Relaxed structures: C2/c LaNbO4(22-1) on Fmmm Rb2P3(111)

2 cells of LaNbO4(22-1) on 2 of Rb2P3(111), with [1-10] along [1-10]; the film is strained by +1.5% and −3.6% in the plane and +1.1% along its normal. The learned potential PET-MAD placed the film on the substrate, for up to three pairs of terminations. DFT then relaxed up to 6 Å on each side of the interface, with the rest of the substrate held and the rest of the film rigid, and the same atoms of each slab alone.

The interface (24 La, 24 Nb, 96 O, 48 P and 32 Rb atoms), relaxed in r2SCAN+rVV10:
224
Lattice="6.5616 0 0 -0.4439 15.9732 0 0 0 56" pbc="T T F"
P 6.481 0.914 7.154
Rb 3.228 2.041 7.162
P 2.978 8.901 7.154
Rb -0.275 10.027 7.162
Rb 5.075 6.059 7.466
Rb 1.572 14.045 7.466
P 6.439 2.894 7.968
P 1.757 7.362 8.012
P 2.936 10.881 7.968
P 4.816 15.349 8.012
P 5.204 3.353 9.685
P 0.449 7.828 9.663
P 1.701 11.339 9.685
P 3.508 15.814 9.663
Rb 1.925 4.694 10.361
Rb 4.983 12.68 10.361
Rb 0.619 0.663 10.547
P 3.942 1.818 10.528
Rb 3.678 8.649 10.547
P 0.439 9.805 10.528
P 3.437 6.284 13.143
Rb 0.199 7.463 13.137
P -0.066 14.27 13.143
Rb 3.258 15.45 13.137
Rb 5.452 3.385 13.325
Rb 1.949 11.372 13.325
P 2.171 4.736 13.932
P 5.23 12.723 13.932
P 0.378 0.255 14.022
P 3.437 8.242 14.022
P 0.905 5.173 15.614
P 3.964 13.16 15.614
P 5.674 0.693 15.704
P 2.171 8.679 15.704
Rb 2.393 2.044 16.311
Rb 5.452 10.03 16.311
Rb 4.143 5.952 16.499
P 0.905 7.131 16.494
Rb 0.64 13.939 16.499
P 3.964 15.118 16.494
P 3.881 3.601 19.114
Rb 0.643 4.78 19.108
P 0.378 11.587 19.114
Rb 3.701 12.767 19.108
Rb 5.896 0.702 19.297
Rb 2.393 8.689 19.297
P 2.615 2.053 19.904
P 5.674 10.04 19.904
P 3.881 5.559 19.994
P 0.378 13.546 19.994
P 1.349 2.49 21.585
P 4.408 10.477 21.585
P 2.615 5.996 21.675
P 5.674 13.983 21.675
Rb 5.896 7.347 22.282
Rb 2.393 15.334 22.282
Rb 4.587 3.269 22.471
P 1.349 4.449 22.465
Rb 1.084 11.256 22.471
P 4.408 12.435 22.465
P 0.966 9.006 25.016
P 4.16 1.036 25.067
Rb 0.938 2.156 25.226
Rb 4.312 10.144 25.174
Rb 5.835 13.907 25.214
Rb 2.951 5.999 25.253
P 2.501 15.338 25.664
P 6.346 7.423 25.836
P 1.033 10.849 26.111
P 4.082 2.856 26.23
P 1.248 15.513 27.395
P 5.06 7.824 27.509
P -0.279 11.294 27.772
P 2.895 3.006 28.061
Rb 4.971 0.287 28.158
Rb 5.911 4.8 28.297
Rb 2.918 12.66 28.304
Rb 1.924 8.227 28.371
P 1.671 1.3 28.596
P 5.284 9.611 28.725
O 3.681 6.356 29.831
O 3.598 14.614 30.012
O 5.485 4.22 30.904
O 1.089 6.251 30.923
O 5.216 12.284 30.874
O 0.982 14.264 31.043
O 1.189 10.934 31.126
O 1.353 2.897 31.305
Nb 3.335 6.592 31.522
La 0.586 0.538 31.645
La 3.684 2.767 31.554
O 2.589 8.401 31.643
La 0.221 8.551 31.582
La 3.527 10.707 31.585
Nb 0.303 12.572 31.574
Nb 0.545 4.588 31.663
Nb 3.186 14.61 31.72
O 2.896 0.421 32.088
O 2.862 4.842 32.327
O 5.042 7.045 32.253
O 2.766 12.805 32.37
O 4.92 15.041 32.369
O 5.461 10.182 32.948
O 5.639 2.204 32.95
O 0.064 12.799 33.413
O 0.26 4.887 33.466
O 0.683 8.161 33.901
O 2.933 10.208 33.946
O 0.912 0.191 33.979
O 3.161 2.292 34.034
O 3.101 6.811 34.291
O 2.899 14.755 34.323
Nb 2.627 0.527 34.624
Nb 2.36 8.508 34.638
La 5.503 6.511 34.667
La 5.321 14.482 34.686
Nb 5.401 2.474 34.777
La 2.243 4.478 34.797
Nb 5.213 10.45 34.786
La 2.028 12.462 34.769
O 4.654 4.198 35.202
O 4.436 12.141 35.199
O 4.846 0.733 35.386
O 0.556 2.746 35.413
O 4.63 8.73 35.398
O 0.37 10.693 35.409
O 0.875 6.05 36.145
O 0.653 14.037 36.145
O 2.319 0.73 36.44
O 2.097 8.717 36.44
O 2.652 4 37.142
O 2.43 11.987 37.142
O 4.917 6.078 37.167
O 4.695 14.064 37.167
O 5.123 2.587 37.383
O 4.901 10.573 37.383
Nb 4.373 4.318 37.737
Nb 4.151 12.305 37.737
La 0.975 2.311 37.815
La 0.753 10.297 37.815
La 4.228 0.297 37.885
La 4.006 8.284 37.885
Nb 0.608 6.278 37.964
Nb 0.386 14.264 37.964
O 0.08 0.023 38.319
O -0.142 8.009 38.319
O 0.065 4.518 38.535
O -0.157 12.505 38.535
O 2.329 6.597 38.56
O 2.107 14.583 38.56
O 2.885 1.878 39.261
O 2.663 9.865 39.261
O 4.107 4.545 39.556
O 3.885 12.531 39.556
O 0.366 1.905 40.282
O 4.439 7.814 40.258
O 0.144 9.892 40.282
O 4.218 15.801 40.258
O 0.349 6.401 40.498
O 0.127 14.387 40.498
Nb 6.383 0.145 40.852
La 2.763 6.125 40.931
Nb 6.161 8.132 40.852
La 2.541 14.112 40.931
La 6.016 4.112 41.001
La 5.794 12.098 41.001
Nb 2.618 2.105 41.08
Nb 2.396 10.092 41.08
O 1.868 3.837 41.435
O 1.646 11.823 41.435
O 2.075 0.346 41.65
O 4.339 2.424 41.675
O 1.853 8.332 41.65
O 4.117 10.411 41.675
O 4.673 5.692 42.376
O 4.451 13.679 42.376
O 6.117 0.372 42.672
O 5.894 8.359 42.672
O 6.432 3.673 43.377
O 2.157 5.684 43.41
O 6.21 11.659 43.377
O 1.935 13.671 43.41
O 2.333 2.237 43.585
O 2.111 10.223 43.585
La 4.76 1.919 44.014
Nb 1.583 3.953 44.001
La 4.538 9.906 44.014
Nb 1.361 11.94 44.001
La 1.257 7.93 44.12
La 1.035 15.916 44.12
Nb 4.391 5.888 44.192
Nb 4.169 13.875 44.192
O 3.674 7.616 44.456
O 3.452 15.602 44.456
O 3.839 4.115 44.783
O 6.112 6.243 44.841
O 3.617 12.102 44.783
O 5.89 14.23 44.841
O 0.149 1.596 45.398
O -0.073 9.582 45.398
O 1.352 4.24 45.836
O 1.13 12.227 45.836
O 1.681 7.343 46.409
O 1.459 15.33 46.409
O 4.028 1.575 46.475
O 3.806 9.562 46.475
O 4.18 5.963 46.745
O 3.958 13.949 46.745
La 3.295 3.631 47.146
La -0.059 5.905 47.101
La 3.073 11.617 47.146
La -0.281 13.891 47.101
Nb 6.45 1.836 47.222
Nb 3.406 7.719 47.167
Nb 6.228 9.823 47.222
Nb 3.184 15.706 47.167
O 5.602 3.514 47.637
O 5.38 11.5 47.637
O 5.826 0.109 47.742
O 5.604 8.096 47.742
O 1.52 2.186 47.934
O 1.297 10.172 47.934
O 2.966 7.566 48.84
O 2.745 15.553 48.84

The strained slab of C2/c LaNbO4(22-1) alone (24 La, 24 Nb and 96 O atoms), relaxed in r2SCAN+rVV10:
144
Lattice="6.5616 0 0 -0.4439 15.9732 0 0 0 32" pbc="T T F"
O 3.78 6.791 6.538
O 3.558 14.779 6.539
O 5.48 4.258 7.468
O 5.258 12.245 7.467
O 1.384 2.904 7.735
O 1.175 6.321 7.651
O 1.162 10.891 7.735
O 0.953 14.309 7.651
La 3.718 2.798 8.248
Nb 0.554 4.591 8.175
Nb 3.366 6.678 8.21
La 3.496 10.785 8.247
Nb 0.333 12.578 8.175
Nb 3.144 14.665 8.21
La 0.518 0.53 8.292
La 0.296 8.516 8.291
O 2.628 8.451 8.649
O 2.849 0.465 8.65
O 2.938 4.842 8.92
O 2.716 12.829 8.92
O 5.094 7.07 8.96
O 4.872 15.057 8.961
O 5.668 2.192 9.563
O 5.446 10.178 9.563
O 0.277 4.817 9.999
O 0.056 12.804 9.999
O 0.896 0.19 10.578
O 3.174 2.297 10.625
O 0.675 8.177 10.578
O 2.952 10.283 10.624
O 3.109 6.784 10.948
O 2.887 14.771 10.948
Nb 2.621 0.528 11.219
Nb 2.399 8.515 11.219
La 5.524 6.485 11.276
La 5.302 14.471 11.277
Nb 5.42 2.472 11.399
La 2.245 4.494 11.379
Nb 5.198 10.458 11.399
La 2.023 12.48 11.379
O 4.666 4.185 11.809
O 4.444 12.172 11.809
O 4.849 0.735 11.988
O 0.578 2.736 12.013
O 4.628 8.722 11.987
O 0.356 10.723 12.013
O 0.883 6.049 12.734
O 0.661 14.036 12.734
O 2.326 0.729 13.03
O 2.104 8.716 13.03
O 2.659 3.999 13.731
O 2.437 11.985 13.731
O 4.924 6.076 13.756
O 4.702 14.063 13.756
O 5.13 2.585 13.972
O 4.908 10.572 13.972
Nb 4.38 4.316 14.326
Nb 4.158 12.303 14.326
La 0.982 2.309 14.404
La 0.76 10.296 14.404
La 4.236 0.296 14.475
La 4.014 8.283 14.475
Nb 0.616 6.276 14.553
Nb 0.394 14.263 14.553
O 0.087 0.021 14.908
O -0.135 8.008 14.908
O 0.072 4.516 15.124
O 2.337 6.595 15.149
O -0.15 12.503 15.124
O 2.115 14.582 15.149
O 2.893 1.877 15.85
O 2.671 9.863 15.85
O 4.114 4.543 16.145
O 3.892 12.53 16.145
O 4.447 7.813 16.847
O 4.225 15.8 16.847
O 0.373 1.904 16.871
O 0.151 9.89 16.871
O 0.356 6.399 17.087
O 0.134 14.386 17.087
Nb 6.39 0.144 17.442
Nb 6.168 8.131 17.442
La 2.77 6.124 17.52
La 2.548 14.11 17.52
La 6.024 4.11 17.59
La 5.802 12.097 17.59
Nb 2.626 2.104 17.669
Nb 2.403 10.09 17.669
O 1.875 3.835 18.024
O 1.653 11.822 18.024
O 2.082 0.344 18.239
O 1.86 8.331 18.239
O 4.346 2.423 18.265
O 4.124 10.409 18.265
O 4.68 5.691 18.966
O 4.458 13.677 18.966
O 6.124 0.371 19.261
O 5.902 8.357 19.261
O 6.439 3.671 19.966
O 2.164 5.683 19.999
O 6.217 11.658 19.966
O 1.942 13.669 19.999
O 2.34 2.235 20.174
O 2.118 10.222 20.174
La 4.767 1.918 20.603
Nb 1.59 3.952 20.59
La 4.545 9.904 20.603
Nb 1.368 11.938 20.59
La 1.264 7.928 20.71
La 1.042 15.915 20.71
Nb 4.398 5.887 20.781
Nb 4.176 13.874 20.781
O 3.681 7.614 21.046
O 3.46 15.601 21.046
O 3.846 4.114 21.373
O 6.119 6.242 21.431
O 3.624 12.101 21.373
O 5.897 14.229 21.431
O 0.156 1.594 21.988
O -0.066 9.581 21.988
O 1.359 4.239 22.425
O 1.137 12.225 22.425
O 1.688 7.342 22.998
O 1.466 15.328 22.998
O 4.035 1.573 23.064
O 3.814 9.56 23.064
O 4.188 5.961 23.334
O 3.966 13.948 23.334
La 3.302 3.629 23.735
La -0.052 5.903 23.691
La 3.08 11.616 23.735
La -0.274 13.89 23.691
Nb 6.457 1.835 23.811
Nb 3.413 7.718 23.756
Nb 6.235 9.821 23.811
Nb 3.191 15.704 23.756
O 5.609 3.512 24.226
O 5.388 11.499 24.226
O 5.833 0.108 24.332
O 5.611 8.094 24.332
O 1.527 2.184 24.523
O 1.305 10.171 24.523
O 2.974 7.564 25.429
O 2.752 15.551 25.429
